Relaxed structures: Pnnm CrB4(100) on I41/amd MoB(001)

5 cells of CrB4(100) on 8 of MoB(001), with [01-1] along [010]; the film is strained by +2.2% and −2.1% in the plane and +0.1% along its normal. The learned potential PET-MAD placed the film on the substrate, for up to three pairs of terminations. DFT then relaxed up to 6 Å on each side of the interface, with the rest of the substrate held and the rest of the film rigid, and the same atoms of each slab alone.

The interface (148 B, 25 Cr and 48 Mo atoms), relaxed in r2SCAN+rVV10:
221
Lattice="6.2301 0 0 0 12.4602 0 0 0 38.4" pbc="T T F"
B 1.558 0.004 7.54
B 4.673 0.004 7.54
B 1.558 3.119 7.54
B 4.673 3.119 7.54
B 1.558 6.234 7.54
B 4.673 6.234 7.54
B 1.558 9.349 7.54
B 4.673 9.349 7.54
Mo 0 1.559 7.869
Mo 3.115 1.559 7.869
Mo 0 4.674 7.869
Mo 3.115 4.674 7.869
Mo 0 7.789 7.869
Mo 3.115 7.789 7.869
Mo 0 10.904 7.869
Mo 3.115 10.904 7.869
Mo 1.557 0 9.77
Mo 4.672 0 9.77
Mo 1.557 3.115 9.77
Mo 4.672 3.115 9.77
Mo 1.557 6.23 9.77
Mo 4.672 6.23 9.77
Mo 1.557 9.345 9.77
Mo 4.672 9.345 9.77
B 3.113 1.557 10.401
B 6.228 1.557 10.401
B 3.113 4.672 10.401
B 6.228 4.672 10.401
B 3.113 7.787 10.401
B 6.228 7.787 10.401
B 3.113 10.902 10.401
B 6.228 10.902 10.401
B 1.556 1.558 11.473
B 4.671 1.558 11.473
B 1.556 4.673 11.473
B 4.671 4.673 11.473
B 1.556 7.788 11.473
B 4.671 7.788 11.473
B 1.556 10.903 11.473
B 4.671 10.903 11.473
Mo 3.114 0.002 12.173
Mo 6.229 0.002 12.173
Mo 3.114 3.117 12.173
Mo 6.229 3.117 12.173
Mo 3.114 6.232 12.173
Mo 6.229 6.232 12.173
Mo 3.114 9.347 12.173
Mo 6.229 9.347 12.173
Mo 1.562 7.779 13.908
Mo 4.683 7.771 13.931
Mo 1.56 10.937 13.947
Mo 4.673 10.931 13.939
Mo 1.559 1.557 13.983
Mo 4.676 1.558 13.975
Mo 1.564 4.651 13.95
Mo 4.684 4.665 13.956
B 3.147 6.22 14.64
B 3.129 9.347 14.619
B 6.226 9.353 14.608
B 0.003 0.012 14.708
B 3.113 0.016 14.715
B 0.007 3.103 14.708
B 3.118 3.108 14.701
B 0.007 6.226 14.661
B 0.009 4.673 15.69
B 3.13 4.656 15.7
B 0.014 7.769 15.683
B 3.136 7.795 15.672
B 3.126 10.914 15.684
B 6.225 10.916 15.694
B 3.116 1.544 15.759
B 0.004 1.574 15.759
Mo 1.613 6.237 16.32
Mo 1.555 9.332 16.272
Mo 4.697 9.344 16.318
Mo 4.691 0.009 16.447
Mo 1.57 3.118 16.45
Mo 4.666 3.113 16.443
Mo 4.679 6.222 16.414
Mo 1.539 0.005 16.464
Mo 0.098 4.697 18.106
Mo 3.062 10.846 18.1
Mo 0.018 7.827 18.203
Mo 3.037 1.614 18.371
B 1.629 6.249 18.435
Mo 3.236 7.786 18.36
B 1.554 9.332 18.359
Mo 0.024 1.496 18.459
Mo 6.135 10.799 18.522
Mo 3.208 4.802 18.574
B 4.656 9.326 18.601
B 4.636 0.001 18.75
B 4.672 3.116 18.69
B 4.856 6.227 18.944
B 1.576 12.409 19.048
B 1.542 3.131 19.357
Cr 0.738 6.456 20.219
Cr 4.549 1.601 20.284
Cr 5.721 4.016 20.277
Cr 1.984 9.145 20.259
Cr 3.312 11.678 20.265
B 2.684 2.482 20.936
B 1.53 0.009 20.993
B 3.936 4.917 21.006
B 5.205 7.419 20.981
B 3.62 8.222 21.049
B 0.273 10.025 20.976
B 6.199 0.826 21.15
B 2.406 5.7 21.145
B 4.974 10.79 21.127
B 1.152 3.252 21.18
B 0.494 8.255 21.363
B 3.057 0.818 21.528
B 4.215 3.237 21.5
B 5.473 5.728 21.47
B 1.833 10.77 21.512
B 2.091 7.449 21.64
B 3.425 9.961 21.596
B 4.671 0.02 21.715
B 0.836 4.948 21.729
B 5.821 2.486 21.779
Cr 3.889 6.556 22.542
Cr 5.146 9.054 22.522
Cr 1.423 1.59 22.573
Cr 2.639 4.057 22.586
Cr 0.195 11.584 22.57
B 4.477 3.163 23.331
B 5.706 5.658 23.329
B 0.718 8.154 23.301
B 3.231 0.685 23.355
B 1.964 10.669 23.355
B 2.272 7.384 23.506
B 3.53 9.878 23.495
B 4.79 12.364 23.544
B 6.036 2.394 23.576
B 1.037 4.883 23.555
B 2.917 2.396 23.85
B 4.148 4.884 23.839
B 5.392 7.381 23.822
B 0.412 9.865 23.823
B 1.67 12.372 23.854
B 0.124 0.676 24.121
B 1.37 3.168 24.128
B 2.603 5.665 24.103
B 3.841 8.158 24.078
B 5.1 10.641 24.093
Cr 4.515 1.591 24.893
Cr 5.761 4.083 24.893
Cr 0.777 6.575 24.893
Cr 2.023 9.067 24.893
Cr 3.269 11.559 24.893
B 1.428 0.019 25.665
B 2.674 2.511 25.665
B 3.92 5.003 25.665
B 5.166 7.495 25.665
B 0.182 9.987 25.665
B 6.109 0.801 25.938
B 1.125 3.293 25.938
B 2.371 5.785 25.938
B 3.617 8.277 25.938
B 4.863 10.769 25.938
B 2.994 0.8 26.204
B 4.24 3.292 26.204
B 5.486 5.785 26.204
B 0.502 8.277 26.204
B 1.748 10.768 26.204
B 4.542 0.018 26.477
B 5.788 2.51 26.477
B 0.804 5.002 26.477
B 2.05 7.494 26.477
B 3.296 9.986 26.477
Cr 1.399 1.594 27.248
Cr 2.644 4.086 27.248
Cr 3.89 6.578 27.248
Cr 5.136 9.07 27.248
Cr 0.152 11.562 27.248
B 3.23 0.678 27.996
B 4.476 3.17 27.996
B 5.722 5.662 27.996
B 0.738 8.154 27.996
B 1.984 10.646 27.996
B 6.043 2.387 28.291
B 1.058 4.879 28.291
B 2.304 7.371 28.291
B 3.551 9.863 28.291
B 4.797 12.355 28.291
B 2.912 2.396 28.538
B 4.158 4.888 28.538
B 5.404 7.38 28.538
B 0.42 9.872 28.538
B 1.666 12.364 28.538
B 0.141 0.665 28.863
B 1.387 3.157 28.863
B 2.633 5.649 28.863
B 3.879 8.141 28.863
B 5.125 10.633 28.863
Cr 4.502 1.596 29.629
Cr 5.748 4.088 29.629
Cr 0.764 6.58 29.629
Cr 2.01 9.072 29.629
Cr 3.256 11.564 29.629
B 1.384 0.041 30.389
B 2.63 2.533 30.389
B 3.876 5.025 30.389
B 5.122 7.517 30.389
B 0.138 10.009 30.389
B 2.872 0.854 30.63
B 4.118 3.346 30.63
B 5.364 5.838 30.63
B 0.38 8.33 30.63
B 1.626 10.822 30.63
B 6.11 0.794 30.775
B 1.126 3.286 30.775
B 2.372 5.778 30.775
B 3.618 8.27 30.775
B 4.864 10.762 30.775
B 5.882 2.466 30.879
B 0.898 4.958 30.879
B 2.144 7.45 30.879
B 3.39 9.942 30.879
B 4.636 12.434 30.879

The strained slab of Pnnm CrB4(100) alone (100 B and 25 Cr atoms), relaxed in r2SCAN+rVV10:
125
Lattice="6.2301 0 0 0 12.4602 0 0 0 24" pbc="T T F"
Cr 4.59 1.584 6.677
Cr 5.836 4.077 6.677
Cr 0.852 6.568 6.677
Cr 2.098 9.06 6.677
Cr 3.344 11.553 6.677
B 2.801 2.479 7.484
B 4.047 4.971 7.484
B 5.293 7.464 7.484
B 0.309 9.956 7.484
B 1.555 12.448 7.484
B 0.002 0.764 7.57
B 1.248 3.256 7.57
B 2.494 5.748 7.57
B 3.74 8.24 7.57
B 4.986 10.732 7.57
B 3.077 0.784 7.827
B 4.323 3.276 7.827
B 5.569 5.768 7.827
B 0.585 8.26 7.827
B 1.831 10.752 7.826
B 5.932 2.471 8.077
B 0.948 4.964 8.077
B 2.193 7.455 8.077
B 3.44 9.948 8.077
B 4.685 12.44 8.077
Cr 1.479 1.583 9.022
Cr 2.725 4.075 9.022
Cr 3.971 6.567 9.022
Cr 5.217 9.059 9.022
Cr 0.233 11.551 9.022
B 3.276 0.685 9.774
B 4.522 3.177 9.774
B 5.768 5.669 9.774
B 0.784 8.161 9.774
B 2.03 10.653 9.774
B 6.079 2.399 9.955
B 1.095 4.891 9.955
B 2.341 7.383 9.955
B 3.587 9.875 9.955
B 4.833 12.367 9.955
B 2.973 2.394 10.277
B 4.218 4.886 10.277
B 5.465 7.378 10.277
B 0.48 9.87 10.277
B 1.727 12.362 10.277
B 0.172 0.679 10.543
B 1.418 3.171 10.543
B 2.664 5.663 10.543
B 3.91 8.155 10.543
B 5.156 10.647 10.543
Cr 4.579 1.59 11.332
Cr 5.825 4.082 11.332
Cr 0.841 6.574 11.332
Cr 2.087 9.066 11.332
Cr 3.333 11.559 11.332
B 1.492 0.018 12.104
B 2.737 2.51 12.104
B 3.983 5.003 12.104
B 5.229 7.495 12.104
B 0.246 9.987 12.104
B 6.173 0.801 12.378
B 1.189 3.293 12.378
B 2.435 5.785 12.378
B 3.681 8.277 12.378
B 4.927 10.769 12.378
B 3.058 0.8 12.643
B 4.304 3.292 12.643
B 5.55 5.784 12.643
B 0.566 8.276 12.643
B 1.812 10.768 12.643
B 4.606 0.018 12.917
B 5.852 2.51 12.917
B 0.868 5.002 12.917
B 2.114 7.494 12.917
B 3.36 9.986 12.917
Cr 1.462 1.593 13.688
Cr 2.708 4.085 13.688
Cr 3.954 6.577 13.688
Cr 5.2 9.069 13.688
Cr 0.216 11.562 13.688
B 3.294 0.678 14.436
B 4.54 3.17 14.436
B 5.786 5.662 14.436
B 0.802 8.154 14.436
B 2.048 10.646 14.436
B 6.106 2.386 14.73
B 1.122 4.878 14.73
B 2.368 7.37 14.73
B 3.615 9.863 14.73
B 4.861 12.355 14.73
B 2.976 2.396 14.978
B 4.222 4.888 14.978
B 5.468 7.38 14.978
B 0.484 9.872 14.978
B 1.73 12.364 14.978
B 0.205 0.665 15.302
B 1.451 3.157 15.302
B 2.697 5.649 15.302
B 3.943 8.141 15.302
B 5.189 10.633 15.302
Cr 4.566 1.596 16.069
Cr 5.812 4.088 16.069
Cr 0.828 6.58 16.069
Cr 2.074 9.072 16.069
Cr 3.32 11.564 16.069
B 1.448 0.04 16.828
B 2.694 2.532 16.828
B 3.94 5.024 16.828
B 5.186 7.516 16.828
B 0.202 10.008 16.828
B 2.936 0.854 17.07
B 4.182 3.346 17.07
B 5.428 5.838 17.07
B 0.444 8.33 17.07
B 1.69 10.822 17.07
B 6.174 0.794 17.215
B 1.19 3.286 17.215
B 2.436 5.778 17.215
B 3.682 8.27 17.215
B 4.928 10.762 17.215
B 5.946 2.466 17.318
B 0.962 4.958 17.318
B 2.208 7.45 17.318
B 3.454 9.942 17.318
B 4.7 12.434 17.318

The interface (148 B, 25 Cr and 48 Mo atoms), relaxed in r2SCAN+rVV10:
221
Lattice="6.2301 0 0 0 12.4602 0 0 0 38.4" pbc="T T F"
B 1.558 0.004 7.373
B 4.673 0.004 7.373
B 1.558 3.119 7.373
B 4.673 3.119 7.373
B 1.558 6.234 7.373
B 4.673 6.234 7.373
B 1.558 9.349 7.373
B 4.673 9.349 7.373
Mo 0 1.559 7.702
Mo 3.115 1.559 7.702
Mo 0 4.674 7.702
Mo 3.115 4.674 7.702
Mo 0 7.789 7.702
Mo 3.115 7.789 7.702
Mo 0 10.904 7.702
Mo 3.115 10.904 7.702
Mo 1.557 0 9.603
Mo 4.672 0 9.603
Mo 1.557 3.115 9.603
Mo 4.672 3.115 9.603
Mo 1.557 6.23 9.603
Mo 4.672 6.23 9.603
Mo 1.557 9.345 9.603
Mo 4.672 9.345 9.603
B 3.113 1.557 10.234
B 6.228 1.557 10.234
B 3.113 4.672 10.234
B 6.228 4.672 10.234
B 3.113 7.787 10.234
B 6.228 7.787 10.234
B 3.113 10.902 10.234
B 6.228 10.902 10.234
B 1.556 1.558 11.306
B 4.671 1.558 11.306
B 1.556 4.673 11.306
B 4.671 4.673 11.306
B 1.556 7.788 11.306
B 4.671 7.788 11.306
B 1.556 10.903 11.306
B 4.671 10.903 11.306
Mo 3.114 0.002 12.006
Mo 6.229 0.002 12.006
Mo 3.114 3.117 12.006
Mo 6.229 3.117 12.006
Mo 3.114 6.232 12.006
Mo 6.229 6.232 12.006
Mo 3.114 9.347 12.006
Mo 6.229 9.347 12.006
Mo 1.565 1.546 13.79
Mo 4.67 1.55 13.788
Mo 1.562 4.674 13.773
Mo 4.669 4.677 13.779
Mo 1.563 7.801 13.785
Mo 4.668 7.8 13.788
Mo 1.554 10.909 13.8
Mo 4.669 10.913 13.801
B 3.116 0.003 14.54
B 6.229 0.002 14.527
B 0.007 3.102 14.483
B 3.115 3.108 14.493
B 0 6.234 14.478
B 3.117 6.24 14.492
B 3.106 9.355 14.518
B 6.224 9.362 14.505
B 0.003 1.548 15.531
B 3.118 1.557 15.54
B 3.112 4.649 15.498
B 0.007 4.671 15.495
B 3.118 7.798 15.546
B 6.219 7.798 15.511
B 3.111 10.928 15.545
B 0.001 10.921 15.563
Mo 1.545 3.094 16.208
Mo 4.696 3.11 16.205
Mo 1.553 6.223 16.204
Mo 4.686 6.208 16.216
Mo 1.536 9.351 16.241
Mo 4.665 9.382 16.236
Mo 1.543 0.003 16.265
Mo 4.687 0.046 16.281
Mo 3.129 4.693 17.932
Mo 3.122 1.635 18.025
Mo 0.065 4.722 18.005
Mo 6.075 7.784 17.957
Mo 3.16 7.763 18.081
Mo 3.186 10.81 18.06
Mo 0.08 10.903 18.181
Mo 6.114 1.591 18.456
B 1.518 3.143 18.471
B 1.556 6.222 18.548
B 1.59 0.088 18.628
B 1.48 9.12 18.624
B 4.626 6.172 18.684
B 4.708 9.33 18.69
B 4.651 12.384 18.68
B 4.364 2.733 19.541
B 2.773 3.414 19.493
B 3.116 0.043 19.631
B 1.202 7.556 19.566
B 1.752 10.295 19.752
B 5.46 5.216 19.865
B 4.534 0.992 20.114
B 5.778 3.496 20.122
B 0.854 5.944 20.131
B 2.231 8.642 20.264
B 3.224 10.908 20.307
Cr 0.11 9.404 20.633
Cr 2.548 1.902 20.743
Cr 5.034 7.033 20.686
Cr 3.831 4.441 20.826
Cr 1.312 11.983 20.771
B 5.65 0.435 21.594
B 0.653 2.934 21.568
B 1.921 5.413 21.56
B 3.193 7.971 21.608
B 4.366 10.411 21.587
B 4.146 1.188 21.841
B 0.392 6.181 21.821
B 5.377 3.698 21.87
B 1.637 8.704 21.896
B 0.974 1.224 22.025
B 2.22 3.697 22.007
B 3.465 6.226 21.96
B 4.746 8.722 22.017
B 2.841 11.192 21.95
B 5.93 11.175 21.967
B 0.062 7.906 22.311
B 2.541 0.452 22.394
B 3.779 2.92 22.368
B 5.031 5.445 22.365
B 1.256 10.414 22.383
Cr 5.641 1.997 23.168
Cr 0.663 4.501 23.171
Cr 1.9 6.996 23.155
Cr 3.157 9.492 23.212
Cr 4.395 11.973 23.178
B 1.256 1.091 23.9
B 2.492 3.572 23.901
B 3.748 6.079 23.886
B 4.987 8.572 23.9
B 0.008 11.046 23.884
B 2.796 0.324 24.202
B 4.034 2.805 24.183
B 5.285 5.31 24.18
B 0.299 7.792 24.179
B 1.543 10.282 24.205
B 5.919 0.308 24.444
B 0.931 2.805 24.45
B 2.184 5.297 24.438
B 3.424 7.788 24.449
B 4.674 10.285 24.459
B 4.368 1.086 24.73
B 5.614 3.578 24.73
B 0.63 6.07 24.73
B 1.876 8.562 24.73
B 3.122 11.054 24.73
Cr 2.53 2.006 25.499
Cr 3.776 4.498 25.499
Cr 5.022 6.99 25.499
Cr 0.038 9.482 25.499
Cr 1.284 11.974 25.499
B 5.673 0.434 26.271
B 0.689 2.926 26.271
B 1.935 5.418 26.271
B 3.181 7.91 26.271
B 4.427 10.402 26.271
B 4.124 1.217 26.544
B 5.37 3.709 26.544
B 0.386 6.201 26.544
B 1.632 8.693 26.544
B 2.878 11.185 26.544
B 1.02 1.203 26.808
B 2.266 3.695 26.808
B 3.512 6.187 26.808
B 4.758 8.679 26.808
B 6.004 11.171 26.808
B 2.55 0.444 27.123
B 3.797 2.936 27.123
B 5.043 5.428 27.123
B 0.059 7.92 27.123
B 1.304 10.412 27.123
Cr 5.649 2.007 27.824
Cr 0.665 4.499 27.824
Cr 1.911 6.991 27.824
Cr 3.157 9.483 27.824
Cr 4.403 11.975 27.824
B 1.306 1.065 28.628
B 2.551 3.557 28.628
B 3.797 6.049 28.628
B 5.043 8.541 28.628
B 0.059 11.033 28.628
B 2.863 0.286 29.056
B 5.942 0.304 29.109
B 0.958 2.796 29.109
B 4.109 2.778 29.056
B 2.204 5.288 29.109
B 5.356 5.27 29.056
B 0.371 7.762 29.056
B 3.45 7.78 29.109
B 1.617 10.254 29.056
B 4.696 10.273 29.109
B 4.394 1.076 29.551
B 5.64 3.568 29.551
B 0.656 6.06 29.551
B 1.902 8.552 29.551
B 3.148 11.044 29.551
Cr 2.471 2.037 30.256
Cr 3.717 4.529 30.256
Cr 4.963 7.021 30.256
Cr 6.209 9.514 30.256
Cr 1.225 12.005 30.256
B 5.533 0.506 30.81
B 0.549 2.998 30.81
B 1.795 5.49 30.81
B 3.041 7.982 30.81
B 4.287 10.474 30.81
B 0.716 1.356 31.104
B 1.962 3.848 31.104
B 3.208 6.34 31.104
B 4.454 8.832 31.104
B 5.7 11.324 31.104

The strained slab of Pnnm CrB4(100) alone (100 B and 25 Cr atoms), relaxed in r2SCAN+rVV10:
125
Lattice="6.2301 0 0 0 12.4602 0 0 0 25.6" pbc="T T F"
B 3.066 0.205 7.203
B 4.313 2.698 7.202
B 5.555 5.191 7.201
B 0.572 7.68 7.202
B 1.817 10.173 7.201
B 4.465 1.064 7.528
B 5.71 3.557 7.529
B 0.724 6.046 7.529
B 1.97 8.539 7.527
B 3.217 11.03 7.527
Cr 2.589 2.001 8.089
Cr 3.832 4.493 8.088
Cr 5.078 6.987 8.088
Cr 0.095 9.477 8.088
Cr 1.342 11.97 8.091
B 3.116 7.967 8.85
B 5.609 0.488 8.851
B 0.625 2.983 8.851
B 1.869 5.473 8.85
B 4.363 10.457 8.851
B 4.088 1.25 9.239
B 5.333 3.743 9.24
B 0.348 6.235 9.239
B 1.595 8.727 9.239
B 2.842 11.218 9.238
B 0.932 1.272 9.303
B 2.178 3.764 9.303
B 3.423 6.256 9.303
B 4.669 8.747 9.303
B 5.916 11.238 9.304
B 2.488 0.494 9.713
B 3.734 2.987 9.713
B 4.978 5.478 9.713
B 6.225 7.969 9.712
B 1.241 10.461 9.713
Cr 5.611 2.049 10.495
Cr 0.626 4.54 10.495
Cr 1.871 7.031 10.494
Cr 3.118 9.523 10.496
Cr 4.365 12.016 10.496
B 1.223 1.126 11.215
B 2.469 3.618 11.215
B 3.714 6.109 11.215
B 4.96 8.601 11.215
B 6.207 11.094 11.216
B 2.76 0.358 11.525
B 4.005 2.849 11.525
B 5.251 5.341 11.525
B 0.268 7.833 11.526
B 1.514 10.325 11.526
B 5.889 0.35 11.77
B 0.905 2.842 11.769
B 2.151 5.334 11.769
B 3.397 7.826 11.77
B 4.643 10.318 11.771
B 4.337 1.125 12.056
B 5.583 3.617 12.056
B 0.599 6.109 12.056
B 1.845 8.601 12.056
B 3.091 11.093 12.056
Cr 2.5 2.045 12.825
Cr 3.746 4.537 12.825
Cr 4.992 7.029 12.825
Cr 0.008 9.521 12.825
Cr 1.254 12.013 12.825
B 5.643 0.473 13.597
B 0.658 2.965 13.597
B 1.904 5.457 13.597
B 3.151 7.949 13.597
B 4.396 10.441 13.597
B 4.094 1.255 13.87
B 5.34 3.747 13.87
B 0.355 6.239 13.87
B 1.601 8.731 13.87
B 2.848 11.223 13.87
B 0.99 1.242 14.134
B 2.236 3.734 14.134
B 3.482 6.226 14.134
B 4.728 8.718 14.134
B 5.974 11.21 14.134
B 2.52 0.482 14.448
B 3.766 2.974 14.448
B 5.012 5.466 14.448
B 0.028 7.958 14.448
B 1.274 10.45 14.448
Cr 5.618 2.046 15.15
Cr 0.634 4.538 15.15
Cr 1.88 7.03 15.15
Cr 3.126 9.522 15.15
Cr 4.372 12.014 15.15
B 1.275 1.103 15.953
B 2.521 3.595 15.953
B 3.767 6.087 15.953
B 5.013 8.579 15.953
B 0.029 11.072 15.953
B 2.833 0.325 16.382
B 5.911 0.343 16.435
B 0.927 2.835 16.435
B 4.079 2.817 16.382
B 2.173 5.327 16.435
B 5.325 5.309 16.382
B 0.341 7.801 16.382
B 3.419 7.819 16.435
B 1.587 10.293 16.382
B 4.665 10.311 16.435
B 4.363 1.115 16.877
B 5.609 3.607 16.877
B 0.625 6.099 16.877
B 1.871 8.591 16.877
B 3.117 11.083 16.877
Cr 2.441 2.076 17.581
Cr 3.687 4.568 17.581
Cr 4.933 7.06 17.581
Cr 6.179 9.552 17.581
Cr 1.194 12.044 17.581
B 5.503 0.545 18.136
B 0.519 3.037 18.136
B 1.765 5.529 18.136
B 3.011 8.021 18.136
B 4.257 10.513 18.136
B 0.686 1.395 18.429
B 1.932 3.887 18.429
B 3.178 6.379 18.429
B 4.424 8.871 18.429
B 5.67 11.363 18.429

The interface (148 B, 25 Cr and 48 Mo atoms), relaxed in r2SCAN+rVV10:
221
Lattice="6.2301 0 0 0 12.4602 0 0 0 38.4" pbc="T T F"
B 1.558 0.004 7.534
B 4.673 0.004 7.534
B 1.558 3.119 7.534
B 4.673 3.119 7.534
B 1.558 6.234 7.534
B 4.673 6.234 7.534
B 1.558 9.349 7.534
B 4.673 9.349 7.534
Mo 0 1.559 7.863
Mo 3.115 1.559 7.863
Mo 0 4.674 7.863
Mo 3.115 4.674 7.863
Mo 0 7.789 7.863
Mo 3.115 7.789 7.863
Mo 0 10.904 7.863
Mo 3.115 10.904 7.863
Mo 1.557 0 9.764
Mo 4.672 0 9.764
Mo 1.557 3.115 9.764
Mo 4.672 3.115 9.764
Mo 1.557 6.23 9.764
Mo 4.672 6.23 9.764
Mo 1.557 9.345 9.764
Mo 4.672 9.345 9.764
B 3.113 1.557 10.396
B 6.228 1.557 10.396
B 3.113 4.672 10.396
B 6.228 4.672 10.396
B 3.113 7.787 10.396
B 6.228 7.787 10.396
B 3.113 10.902 10.396
B 6.228 10.902 10.396
B 1.556 1.558 11.467
B 4.671 1.558 11.467
B 1.556 4.673 11.467
B 4.671 4.673 11.467
B 1.556 7.788 11.467
B 4.671 7.788 11.467
B 1.556 10.903 11.467
B 4.671 10.903 11.467
Mo 3.114 0.002 12.167
Mo 6.229 0.002 12.167
Mo 3.114 3.117 12.167
Mo 6.229 3.117 12.167
Mo 3.114 6.232 12.167
Mo 6.229 6.232 12.167
Mo 3.114 9.347 12.167
Mo 6.229 9.347 12.167
Mo 1.556 1.557 13.946
Mo 4.672 1.555 13.95
Mo 1.554 4.667 13.947
Mo 1.553 7.793 13.932
Mo 4.672 7.778 13.933
Mo 4.672 4.667 13.956
Mo 1.555 10.914 13.953
Mo 4.676 10.918 13.953
B 0.006 9.352 14.637
B 3.113 9.357 14.644
B 0.003 0.014 14.691
B 3.112 0.01 14.692
B 3.118 3.107 14.675
B 6.218 3.108 14.682
B 3.112 6.22 14.652
B 6.229 6.224 14.653
B 3.107 7.783 15.623
B 0.003 1.564 15.723
B 3.111 1.558 15.687
B 6.215 4.639 15.71
B 3.115 4.663 15.692
B 0.006 7.791 15.668
B 0.002 10.94 15.709
B 3.119 10.924 15.701
Mo 4.687 9.337 16.339
Mo 1.555 0.03 16.416
Mo 4.675 0.041 16.418
Mo 1.551 3.094 16.378
Mo 4.676 3.079 16.425
Mo 1.536 6.223 16.36
Mo 4.694 6.237 16.385
Mo 1.554 9.355 16.377
Mo 3.046 7.802 18.038
Mo 3.157 4.719 18.156
Mo 0.074 10.771 18.248
Mo 3.205 10.841 18.197
Mo 6.066 4.758 18.297
Mo 0.042 7.75 18.282
Mo 6.169 1.781 18.395
B 1.594 3.218 18.55
B 4.696 9.232 18.586
B 4.795 12.452 18.65
B 1.585 6.115 18.699
B 1.491 12.386 18.734
Mo 3.076 1.409 18.843
B 4.548 6.412 18.909
B 1.632 9.302 18.907
B 4.504 3.279 19.11
B 6.228 12.367 19.955
B 1.301 2.504 20.099
B 2.758 3.458 20.074
B 2.365 5.202 20.144
B 4.813 10.104 20.075
B 3.751 7.481 20.157
B 2.183 8.264 20.215
B 4.637 0.749 20.282
B 5.812 3.375 20.257
B 0.813 5.94 20.291
B 1.566 0.756 20.383
B 5.267 8.379 20.425
B 4.012 5.803 20.463
B 0.222 10.691 20.541
B 3.323 10.835 20.485
B 1.869 9.954 20.727
B 4.318 2.521 20.773
B 5.64 5.067 20.823
B 0.556 7.573 20.845
B 3.08 0.001 20.94
Cr 6.209 1.592 21.461
Cr 1.239 4.094 21.605
Cr 4.94 11.589 21.643
Cr 2.45 6.613 21.656
Cr 3.716 9.067 21.663
B 1.847 0.652 22.306
B 3.085 3.176 22.338
B 4.335 5.661 22.329
B 5.583 8.157 22.324
B 0.555 10.639 22.342
B 4.608 2.413 22.587
B 5.899 4.885 22.646
B 0.878 7.388 22.667
B 2.14 9.851 22.679
B 3.397 12.389 22.712
B 1.534 2.4 22.839
B 2.772 4.878 22.875
B 4.012 7.375 22.898
B 5.234 9.858 22.913
B 0.266 12.378 22.887
B 4.957 0.711 23.167
B 6.197 3.162 23.154
B 1.222 5.66 23.191
B 2.452 8.147 23.204
B 3.697 10.643 23.205
Cr 3.11 1.601 23.942
Cr 4.362 4.086 23.918
Cr 5.595 6.578 23.94
Cr 0.614 9.089 23.944
Cr 1.854 11.57 23.913
B 0.021 0.026 24.713
B 1.267 2.518 24.713
B 2.513 5.01 24.713
B 3.759 7.502 24.713
B 5.005 9.994 24.713
B 4.702 0.808 24.987
B 5.949 3.3 24.987
B 0.965 5.792 24.987
B 2.211 8.284 24.987
B 3.456 10.776 24.987
B 1.587 0.807 25.253
B 2.833 3.299 25.253
B 4.08 5.792 25.253
B 5.325 8.284 25.253
B 0.342 10.775 25.253
B 3.136 0.025 25.526
B 4.382 2.517 25.526
B 5.628 5.009 25.526
B 0.644 7.501 25.526
B 1.89 9.993 25.526
Cr 6.224 1.598 26.297
Cr 1.24 4.09 26.297
Cr 2.486 6.582 26.297
Cr 3.732 9.074 26.297
Cr 4.978 11.566 26.297
B 1.808 0.692 27.076
B 3.054 3.184 27.076
B 4.3 5.676 27.076
B 5.546 8.168 27.076
B 0.562 10.66 27.076
B 4.617 2.402 27.33
B 5.864 4.894 27.33
B 0.879 7.386 27.33
B 2.126 9.878 27.33
B 3.372 12.37 27.33
B 1.484 2.413 27.667
B 2.73 4.905 27.667
B 3.976 7.397 27.667
B 5.222 9.889 27.667
B 0.238 12.381 27.667
B 4.917 0.695 27.809
B 6.163 3.187 27.809
B 1.179 5.679 27.809
B 2.425 8.171 27.809
B 3.671 10.663 27.809
Cr 3.132 1.588 28.62
Cr 4.378 4.08 28.62
Cr 5.624 6.572 28.62
Cr 0.64 9.064 28.62
Cr 1.886 11.556 28.62
B 1.378 2.462 29.559
B 2.624 4.954 29.559
B 3.87 7.446 29.559
B 5.116 9.938 29.559
B 0.132 12.43 29.559
B 4.737 0.784 29.778
B 5.983 3.276 29.778
B 0.999 5.768 29.778
B 2.245 8.26 29.778
B 3.491 10.752 29.778
B 1.662 0.763 30.02
B 2.908 3.255 30.02
B 4.154 5.747 30.02
B 5.4 8.239 30.02
B 0.416 10.731 30.02
B 4.474 2.473 30.102
B 5.72 4.965 30.102
B 0.736 7.457 30.102
B 1.982 9.949 30.102
B 3.228 12.441 30.102
Cr 0.01 1.588 30.947
Cr 1.256 4.08 30.947
Cr 2.502 6.572 30.947
Cr 3.748 9.064 30.947
Cr 4.994 11.556 30.947
